Relaxed structures from a DFT study of a single Ir adatom on Ir(111) with Al in a quarter of its top layer

They can include metastable forms and reference structures, such as a clean host or a free molecule. Learned potentials proposed many of the starting structures, and made any amorphous part.

A clean slab (Al4Ir60), relaxed in r2SCAN+rVV10 with the first 32 atoms held:
64
Lattice="10.8442 0 0 5.4221 9.3913 0 0 0 22.1" pbc="T T F"
Ir 1.355 0.783 2
Ir 4.067 0.783 2
Ir 6.778 0.783 2
Ir 9.489 0.783 2
Ir 2.711 3.13 2
Ir 5.422 3.13 2
Ir 8.133 3.13 2
Ir 10.844 3.13 2
Ir 4.067 5.478 2
Ir 6.778 5.478 2
Ir 9.489 5.478 2
Ir 12.2 5.478 2
Ir 5.422 7.826 2
Ir 8.133 7.826 2
Ir 10.844 7.826 2
Ir 13.555 7.826 2
Ir 2.711 1.565 4.214
Ir 5.422 1.565 4.214
Ir 8.133 1.565 4.214
Ir 10.844 1.565 4.214
Ir 4.067 3.913 4.214
Ir 6.778 3.913 4.214
Ir 9.489 3.913 4.214
Ir 12.2 3.913 4.214
Ir 5.422 6.261 4.214
Ir 8.133 6.261 4.214
Ir 10.844 6.261 4.214
Ir 13.555 6.261 4.214
Ir 6.778 8.609 4.214
Ir 9.489 8.609 4.214
Ir 12.2 8.609 4.214
Ir 14.911 8.609 4.214
Ir 0.002 0.001 6.402
Ir 2.709 0.001 6.402
Ir 5.424 0.001 6.402
Ir 8.132 0.001 6.402
Ir 1.355 2.346 6.402
Ir 4.067 2.348 6.417
Ir 6.778 2.346 6.402
Ir 9.489 2.348 6.417
Ir 2.713 4.697 6.402
Ir 5.42 4.697 6.402
Ir 8.135 4.697 6.402
Ir 10.843 4.697 6.402
Ir 4.067 7.042 6.402
Ir 6.778 7.043 6.417
Ir 9.489 7.042 6.402
Ir 12.2 7.043 6.417
Ir 4.067 0.794 8.563
Ir 9.489 0.794 8.563
Ir 2.721 3.125 8.563
Ir 5.412 3.125 8.563
Ir 8.143 3.125 8.563
Ir 10.834 3.125 8.563
Ir 6.778 5.49 8.563
Ir 12.2 5.49 8.563
Ir 5.432 7.82 8.563
Ir 8.123 7.82 8.563
Ir 10.854 7.82 8.563
Ir 13.545 7.82 8.563
Al 1.355 0.783 8.68
Al 6.778 0.783 8.68
Al 4.067 5.478 8.68
Al 9.489 5.478 8.68

A clean slab (Al4Ir60), relaxed in PBEsol with the first 32 atoms held:
64
Lattice="10.834 0 0 5.417 9.3825 0 0 0 22.0792" pbc="T T F"
Ir 1.354 0.782 1.998
Ir 4.063 0.782 1.998
Ir 6.771 0.782 1.998
Ir 9.48 0.782 1.998
Ir 2.708 3.127 1.998
Ir 5.417 3.127 1.998
Ir 8.126 3.127 1.998
Ir 10.834 3.127 1.998
Ir 4.063 5.473 1.998
Ir 6.771 5.473 1.998
Ir 9.48 5.473 1.998
Ir 12.188 5.473 1.998
Ir 5.417 7.819 1.998
Ir 8.126 7.819 1.998
Ir 10.834 7.819 1.998
Ir 13.543 7.819 1.998
Ir 2.708 1.564 4.21
Ir 5.417 1.564 4.21
Ir 8.126 1.564 4.21
Ir 10.834 1.564 4.21
Ir 4.063 3.909 4.21
Ir 6.771 3.909 4.21
Ir 9.48 3.909 4.21
Ir 12.188 3.909 4.21
Ir 5.417 6.255 4.21
Ir 8.126 6.255 4.21
Ir 10.834 6.255 4.21
Ir 13.543 6.255 4.21
Ir 6.771 8.601 4.21
Ir 9.48 8.601 4.21
Ir 12.188 8.601 4.21
Ir 14.897 8.601 4.21
Ir 0.002 0.001 6.394
Ir 2.707 0.001 6.394
Ir 5.418 0.001 6.394
Ir 8.124 0.001 6.394
Ir 1.354 2.344 6.394
Ir 4.063 2.346 6.412
Ir 6.771 2.344 6.394
Ir 9.48 2.346 6.412
Ir 2.71 4.692 6.394
Ir 5.415 4.692 6.394
Ir 8.127 4.692 6.394
Ir 10.832 4.692 6.394
Ir 4.063 7.035 6.394
Ir 6.771 7.037 6.412
Ir 9.48 7.035 6.394
Ir 12.188 7.037 6.412
Ir 4.063 0.792 8.553
Ir 9.48 0.792 8.553
Ir 2.718 3.122 8.553
Ir 5.408 3.122 8.553
Ir 8.135 3.122 8.553
Ir 10.825 3.122 8.553
Ir 6.771 5.484 8.553
Ir 12.188 5.484 8.553
Ir 5.426 7.814 8.553
Ir 8.116 7.814 8.553
Ir 10.843 7.814 8.553
Ir 13.533 7.814 8.553
Al 1.354 0.782 8.683
Al 6.771 0.782 8.683
Al 4.063 5.473 8.683
Al 9.48 5.473 8.683

A clean slab (Al4Ir60), relaxed in RPBE with the first 32 atoms held:
64
Lattice="10.9924 0 0 5.4962 9.5197 0 0 0 22.4021" pbc="T T F"
Ir 1.374 0.793 2.027
Ir 4.122 0.793 2.027
Ir 6.87 0.793 2.027
Ir 9.618 0.793 2.027
Ir 2.748 3.173 2.027
Ir 5.496 3.173 2.027
Ir 8.244 3.173 2.027
Ir 10.992 3.173 2.027
Ir 4.122 5.553 2.027
Ir 6.87 5.553 2.027
Ir 9.618 5.553 2.027
Ir 12.366 5.553 2.027
Ir 5.496 7.933 2.027
Ir 8.244 7.933 2.027
Ir 10.992 7.933 2.027
Ir 13.741 7.933 2.027
Ir 2.748 1.587 4.271
Ir 5.496 1.587 4.271
Ir 8.244 1.587 4.271
Ir 10.992 1.587 4.271
Ir 4.122 3.967 4.271
Ir 6.87 3.967 4.271
Ir 9.618 3.967 4.271
Ir 12.367 3.967 4.271
Ir 5.496 6.346 4.271
Ir 8.244 6.346 4.271
Ir 10.992 6.346 4.271
Ir 13.741 6.346 4.271
Ir 6.87 8.726 4.271
Ir 9.618 8.726 4.271
Ir 12.366 8.726 4.271
Ir 15.115 8.726 4.271
Ir 0.001 0.001 6.485
Ir 2.747 0.001 6.485
Ir 5.498 0.001 6.485
Ir 8.243 0.001 6.485
Ir 1.374 2.378 6.485
Ir 4.122 2.38 6.502
Ir 6.87 2.378 6.485
Ir 9.618 2.38 6.502
Ir 2.749 4.761 6.485
Ir 5.495 4.761 6.485
Ir 8.246 4.761 6.485
Ir 10.991 4.761 6.485
Ir 4.122 7.138 6.485
Ir 6.87 7.14 6.502
Ir 9.618 7.138 6.485
Ir 12.367 7.14 6.502
Ir 4.122 0.804 8.678
Ir 9.618 0.804 8.678
Ir 2.757 3.168 8.678
Ir 5.487 3.168 8.678
Ir 8.254 3.168 8.678
Ir 10.983 3.168 8.678
Ir 6.87 5.564 8.678
Ir 12.367 5.564 8.678
Ir 5.506 7.928 8.678
Ir 8.235 7.928 8.678
Ir 11.002 7.928 8.678
Ir 13.731 7.928 8.678
Al 1.374 0.793 8.782
Al 6.87 0.793 8.782
Al 4.122 5.553 8.782
Al 9.618 5.553 8.782
